Relaxed point defects in In8As7P (F-43m)

Each is one defect in a periodic cell, named by the atoms that it adds and removes. Nearby atoms may have rearranged, and its site needn't be the most stable one. Unless it was free, the lattice is the bulk crystal's, which may come from another functional.

One interstitial Mn atom (As28In32MnP4, net moment 4.7 μB), relaxed in r2SCAN+rVV10 with the lattice free:
65
Lattice="-0.0024 -0.0024 -12.1717 12.1717 -0.0024 0.0024 0.0024 -12.1717 -0.0024" pbc="T T T"
As 6.085 -6.092 -12.168
As 9.125 -3.052 -12.169
As 9.107 -9.119 -12.134
P 12.148 -6.074 -12.139
As 3.058 -3.07 -12.134
P 6.103 -0.029 -12.139
In 7.579 -10.688 -10.655
In 10.665 -7.579 -10.656
In 1.489 -4.598 -10.655
In 4.599 -1.512 -10.656
In 4.588 -7.589 -10.613
In 7.607 -4.57 -10.631
In 10.618 -1.559 -10.608
In 1.523 -10.654 -10.528
As 9.128 -12.171 -9.118
As 6.09 -9.142 -9.119
As 12.143 -9.119 -9.098
As 3.035 -6.087 -9.119
As 9.122 -6.096 -9.112
As 6.082 -3.055 -9.112
As 0.006 -3.049 -9.118
As 3.058 -0.034 -9.098
In 4.569 -10.655 -7.6
In 10.664 -10.688 -7.569
In 1.522 -7.608 -7.6
In 7.577 -7.586 -7.568
In 4.592 -4.6 -7.568
In 10.64 -4.57 -7.597
In 1.489 -1.513 -7.569
In 7.607 -1.537 -7.597
As 6.088 -12.171 -6.078
As 3.058 -9.119 -6.088
As 9.129 -9.142 -6.08
As 0.006 -6.089 -6.078
P 6.087 -6.09 -6.077
As 9.122 -3.055 -6.072
As 3.035 -3.049 -6.08
P 12.148 -0.029 -6.093
In 1.49 -10.688 -4.692
In 7.61 -10.655 -4.56
In 4.597 -7.58 -4.588
In 10.622 -7.589 -4.578
In 1.522 -4.567 -4.56
In 7.577 -4.6 -4.582
In 4.588 -1.555 -4.578
In 10.665 -1.512 -4.589
As 3.027 -12.157 -3.017
As 0.02 -9.15 -3.017
As 6.098 -9.119 -3.049
As 3.058 -6.08 -3.049
As 9.129 -6.087 -3.025
As 12.143 -3.07 -3.049
As 6.09 -3.049 -3.025
As 9.107 -0.034 -3.049
Mn 1.526 -10.651 -1.516
In 4.701 -10.688 -1.48
In 10.537 -10.654 -1.514
In 7.61 -7.608 -1.513
In 1.49 -7.476 -1.48
In 4.569 -4.567 -1.513
In 10.664 -4.598 -1.479
In 1.523 -1.64 -1.514
In 7.579 -1.513 -1.479
As 0.019 -12.158 -0.009
As 3.027 -9.15 -0.01
